Relaxed crystal structures

Ag3Ta3O6(BO3)2 (P-62m), relaxed in r2SCAN:
{"group": "P-62m", "cell": {"a": 8.663, "c": 3.869}, "sites": [["Ag", "3g", 0.5994, 0, 0.5], ["Ta", "3f", 0.2508, 0, 0], ["B", "2c", "1/3", "2/3", 0], ["O", "3f", 0.805, 0, 0], ["O", "3g", 0.2562, 0, 0.5], ["O", "6j", 0.5141, 0.1726, 0]]}

RbAgTa2O6 (Fm-3m), relaxed in LDA:
{"group": "Fm-3m", "cell": {"a": 7.91}, "sites": [["Ag", "4a", 0, 0, 0], ["Rb", "4b", 0.5, 0.5, 0.5], ["Ta", "8c", 0.25, 0.25, 0.25], ["O", "24d", 0, 0.25, 0.25]]}

RbAgNb2O6 (R3m), relaxed in r2SCAN:
{"group": "R3m", "cell": {"a": 5.69, "c": 14.008}, "sites": [["Ag", "3a", 0, 0, 0.017], ["Rb", "3a", 0, 0, 0.5074], ["Nb", "3a", 0, 0, 0.2654], ["Nb", "3a", 0, 0, 0.7651], ["O", "9b", 0.4983, 0.5017, 0.0003], ["O", "9b", 0.5, 0.5, 0.4984]]}

TlAgTa2O6 (Imm2), relaxed in r2SCAN:
{"group": "Imm2", "cell": {"a": 7.512, "b": 7.412, "c": 10.545}, "sites": [["Ag", "4c", 0.2054, 0, 0.391], ["Tl", "4d", 0, 0.2262, 0.6162], ["Ta", "4c", 0.25, 0, 0.8833], ["Ta", "4d", 0, 0.2492, 0.1344], ["O", "2a", 0, 0, 0.2095], ["O", "2a", 0, 0, 0.8277], ["O", "8e", 0.1856, 0.1886, 0.0124], ["O", "2b", 0, 0.5, 0.079], ["O", "2b", 0, 0.5, 0.4498], ["O", "8e", 0.189, 0.3072, 0.2645]]}

CsAgTa2O6 (R3m), relaxed in r2SCAN:
{"group": "R3m", "cell": {"a": 5.732, "c": 14.091}, "sites": [["Ag", "3a", 0, 0, 0.0142], ["Cs", "3a", 0, 0, 0.5042], ["Ta", "3a", 0, 0, 0.2606], ["Ta", "3a", 0, 0, 0.7602], ["O", "9b", 0.4975, 0.5025, -0.0009], ["O", "9b", 0.4993, 0.5007, 0.4972]]}

AgTaWO6 (Imm2), relaxed in r2SCAN:
{"group": "Imm2", "cell": {"a": 7.274, "b": 7.344, "c": 10.4}, "sites": [["Ag", "4c", 0.2213, 0, 0.39], ["W", "4c", 0.2538, 0, 0.8765], ["Ta", "4d", 0, 0.2457, 0.1253], ["O", "2a", 0, 0, 0.2087], ["O", "2a", 0, 0, 0.83], ["O", "8e", 0.19, 0.1846, 1.0058], ["O", "2b", 0, 0.5, 0.0684], ["O", "2b", 0, 0.5, 0.4389], ["O", "8e", 0.1883, 0.3155, 0.2623]]}

RbAgTa2O6 (R3m), relaxed in r2SCAN:
{"group": "R3m", "cell": {"a": 5.654, "c": 13.861}, "sites": [["Ag", "3a", 0, 0, 0.008], ["Rb", "3a", 0, 0, 0.5045], ["Ta", "3a", 0, 0, 0.2578], ["Ta", "3a", 0, 0, 0.7577], ["O", "9b", 0.4996, 0.5004, 0.0018], ["O", "9b", 0.5003, 0.4997, 0.5011]]}
